Relaxed structures: Fm-3m Rh(110) on P63/mmc ScTe(10-10)

11 cells of Rh(110) on 2 of ScTe(10-10), with [1-1-4] along [1-210]; the film is strained by +4.4% and −3.2% in the plane and −0.5% along its normal. The learned potential PET-MAD placed the film on the substrate, for up to three pairs of terminations. DFT then relaxed up to 6 Å on each side of the interface, with the rest of the substrate held and the rest of the film rigid, and the same atoms of each slab alone.

The interface (Rh99Sc32Te32), relaxed in r2SCAN+rVV10:
163
Lattice="8.2443 0 0 0 13.7181 0 0 0 40.32" pbc="T T F"
Te 2.059 10.29 7.15
Te 6.181 10.29 7.15
Sc 4.118 8.648 8.501
Sc 8.24 8.648 8.501
Sc 4.118 11.931 8.511
Sc 8.24 11.931 8.511
Te 2.059 0.195 9.154
Te 6.181 0.195 9.154
Te 2.058 6.666 9.157
Te 6.18 6.666 9.157
Sc 4.118 1.539 10.7
Sc 8.24 1.539 10.7
Sc 4.119 5.322 10.701
Sc 8.241 5.322 10.701
Te 4.12 10.285 10.772
Te 8.242 10.285 10.772
Te 2.057 3.429 11.642
Te 6.179 3.429 11.642
Sc 2.06 8.367 11.645
Sc 6.182 8.367 11.645
Sc 2.06 12.211 11.637
Sc 6.182 12.211 11.637
Te 4.121 6.882 12.975
Te 8.243 6.882 12.975
Te 4.12 13.696 12.973
Te 8.242 13.696 12.973
Sc 2.061 1.636 14.086
Sc 6.183 1.636 14.086
Sc 2.061 5.223 14.086
Sc 6.183 5.223 14.086
Te 2.061 10.289 14.086
Te 6.183 10.289 14.086
Te 0 3.429 15.276
Te 4.122 3.429 15.276
Sc 0 8.495 15.276
Sc 4.122 8.495 15.276
Sc 0 12.082 15.276
Sc 4.122 12.082 15.276
Te 6.186 6.839 16.463
Te 2.061 6.877 16.485
Te 6.177 0.043 16.592
Te 2.056 0.084 16.564
Sc 0.035 5.186 17.626
Sc 4.122 5.165 17.619
Te 4.053 10.245 17.585
Te 8.165 10.334 17.663
Sc 8.229 1.218 18.405
Sc 4.165 1.335 18.359
Te 6.25 3.463 18.634
Te 2.068 3.396 18.662
Sc 6.135 8.454 18.824
Sc 1.909 8.539 18.882
Sc 2.024 12.073 18.917
Sc 5.891 11.975 18.998
Te 3.945 6.912 20
Te 8.156 6.787 20.193
Te 2.85 10.362 21.046
Sc 5.759 5.084 21.209
Te 0.284 1.649 21.286
Te 4.572 2.419 21.333
Sc 1.307 4.398 21.341
Te 6.815 9.972 21.251
Sc 7.807 12.682 21.295
Sc 3.854 13.325 21.308
Rh 6.221 0.731 22.609
Rh 0.902 10.733 22.64
Rh 5.544 11.918 22.56
Rh 2.449 1.98 22.717
Rh 6.989 3.262 22.677
Rh 3.319 4.459 22.742
Rh 7.76 5.779 22.716
Rh 4.047 6.916 22.659
Rh 0.258 8.207 22.669
Rh 4.669 9.432 22.701
Rh 1.683 13.217 22.679
Rh 1.792 6.342 23.941
Rh 4.039 0.098 23.994
Rh 0.971 3.845 24.005
Rh 5.552 5.101 23.989
Rh 6.213 7.602 23.973
Rh 2.491 8.821 24.011
Rh 3.176 11.346 23.958
Rh 7.674 12.583 24.021
Rh 0.254 1.334 24.092
Rh 4.734 2.605 24.096
Rh 6.99 10.054 24.073
Rh 6.222 0.726 25.346
Rh 7.754 5.712 25.338
Rh 4.002 6.963 25.287
Rh 0.249 8.189 25.317
Rh 4.702 9.47 25.339
Rh 0.978 10.697 25.337
Rh 5.463 11.94 25.306
Rh 1.743 13.184 25.338
Rh 2.49 1.97 25.36
Rh 6.99 3.219 25.36
Rh 3.242 4.473 25.363
Rh 1.748 6.335 26.645
Rh 3.233 11.328 26.645
Rh 3.985 0.093 26.681
Rh 0.241 1.344 26.679
Rh 4.734 2.594 26.689
Rh 0.988 3.848 26.686
Rh 5.49 5.096 26.68
Rh 6.227 7.586 26.652
Rh 2.481 8.831 26.67
Rh 6.981 10.079 26.669
Rh 7.73 12.571 26.684
Rh 6.234 0.723 28.006
Rh 2.486 1.971 28.006
Rh 6.983 3.218 28.006
Rh 3.236 4.465 28.006
Rh 7.733 5.712 28.006
Rh 3.985 6.959 28.006
Rh 0.238 8.206 28.006
Rh 4.735 9.453 28.006
Rh 0.988 10.7 28.006
Rh 5.484 11.947 28.006
Rh 1.737 13.194 28.006
Rh 3.986 0.099 29.291
Rh 0.239 1.346 29.291
Rh 4.736 2.593 29.291
Rh 0.988 3.84 29.291
Rh 5.485 5.088 29.291
Rh 1.738 6.335 29.291
Rh 6.234 7.582 29.291
Rh 2.487 8.829 29.291
Rh 6.984 10.076 29.291
Rh 3.237 11.323 29.291
Rh 7.734 12.57 29.291
Rh 6.238 0.721 30.649
Rh 2.49 1.968 30.649
Rh 6.987 3.215 30.649
Rh 3.24 4.463 30.649
Rh 7.737 5.71 30.649
Rh 3.989 6.957 30.649
Rh 0.242 8.204 30.649
Rh 4.739 9.451 30.649
Rh 0.991 10.698 30.649
Rh 5.488 11.945 30.649
Rh 1.741 13.192 30.649
Rh 3.989 0.095 32.006
Rh 0.241 1.342 32.006
Rh 4.738 2.589 32.006
Rh 0.991 3.836 32.006
Rh 5.488 5.083 32.006
Rh 1.74 6.33 32.006
Rh 6.237 7.577 32.006
Rh 2.49 8.824 32.006
Rh 6.987 10.072 32.006
Rh 3.239 11.319 32.006
Rh 7.736 12.566 32.006
Rh 6.24 0.718 33.185
Rh 2.492 1.965 33.185
Rh 6.989 3.212 33.185
Rh 3.242 4.459 33.185
Rh 7.739 5.706 33.185
Rh 3.991 6.953 33.185
Rh 0.244 8.2 33.185
Rh 4.741 9.447 33.185
Rh 0.993 10.694 33.185
Rh 5.49 11.941 33.185
Rh 1.743 13.188 33.185

The strained slab of Fm-3m Rh(110) alone (Rh99), relaxed in r2SCAN+rVV10:
99
Lattice="8.2443 0 0 0 13.7181 0 0 0 24" pbc="T T F"
Rh 6.228 0.729 6.809
Rh 2.48 1.977 6.809
Rh 6.977 3.224 6.809
Rh 3.23 4.471 6.809
Rh 7.727 5.718 6.809
Rh 3.979 6.965 6.809
Rh 0.232 8.212 6.809
Rh 4.729 9.459 6.809
Rh 0.981 10.706 6.809
Rh 5.478 11.954 6.809
Rh 1.731 13.201 6.809
Rh 3.979 0.106 7.998
Rh 0.232 1.353 7.998
Rh 4.729 2.6 7.998
Rh 0.981 3.848 7.998
Rh 5.478 5.095 7.998
Rh 1.731 6.342 7.998
Rh 6.228 7.589 7.998
Rh 2.48 8.836 7.998
Rh 6.977 10.083 7.998
Rh 3.229 11.33 7.998
Rh 7.726 12.577 7.998
Rh 6.227 0.73 9.351
Rh 2.48 1.977 9.351
Rh 6.976 3.224 9.351
Rh 3.229 4.471 9.351
Rh 7.726 5.719 9.351
Rh 3.978 6.966 9.351
Rh 0.231 8.213 9.351
Rh 4.728 9.46 9.351
Rh 0.981 10.707 9.351
Rh 5.478 11.954 9.351
Rh 1.73 13.201 9.351
Rh 3.979 0.107 10.683
Rh 0.231 1.354 10.683
Rh 4.728 2.601 10.683
Rh 0.981 3.848 10.683
Rh 5.478 5.095 10.683
Rh 1.73 6.342 10.683
Rh 6.227 7.589 10.683
Rh 2.48 8.836 10.683
Rh 6.976 10.084 10.683
Rh 3.229 11.331 10.683
Rh 7.726 12.578 10.683
Rh 6.226 0.731 12.011
Rh 2.479 1.978 12.011
Rh 6.976 3.225 12.011
Rh 3.228 4.473 12.011
Rh 7.725 5.72 12.011
Rh 3.978 6.967 12.011
Rh 0.23 8.214 12.011
Rh 4.727 9.461 12.011
Rh 0.98 10.708 12.011
Rh 5.477 11.955 12.011
Rh 1.729 13.202 12.011
Rh 3.978 0.107 13.296
Rh 0.231 1.354 13.296
Rh 4.728 2.601 13.296
Rh 0.98 3.848 13.296
Rh 5.477 5.095 13.296
Rh 1.73 6.342 13.296
Rh 6.227 7.59 13.296
Rh 2.479 8.837 13.296
Rh 6.976 10.084 13.296
Rh 3.229 11.331 13.296
Rh 7.726 12.578 13.296
Rh 6.23 0.729 14.654
Rh 2.483 1.976 14.654
Rh 6.98 3.223 14.654
Rh 3.232 4.47 14.654
Rh 7.729 5.717 14.654
Rh 3.982 6.965 14.654
Rh 0.234 8.212 14.654
Rh 4.731 9.459 14.654
Rh 0.984 10.706 14.654
Rh 5.481 11.953 14.654
Rh 1.733 13.2 14.654
Rh 3.981 0.103 16.01
Rh 0.234 1.35 16.01
Rh 4.731 2.597 16.01
Rh 0.983 3.844 16.01
Rh 5.48 5.091 16.01
Rh 1.733 6.338 16.01
Rh 6.229 7.585 16.01
Rh 2.482 8.832 16.01
Rh 6.979 10.079 16.01
Rh 3.232 11.326 16.01
Rh 7.729 12.574 16.01
Rh 6.232 0.725 17.19
Rh 2.485 1.972 17.19
Rh 6.982 3.22 17.19
Rh 3.234 4.467 17.19
Rh 7.731 5.714 17.19
Rh 3.984 6.961 17.19
Rh 0.236 8.208 17.19
Rh 4.733 9.455 17.19
Rh 0.986 10.702 17.19
Rh 5.483 11.949 17.19
Rh 1.735 13.196 17.19
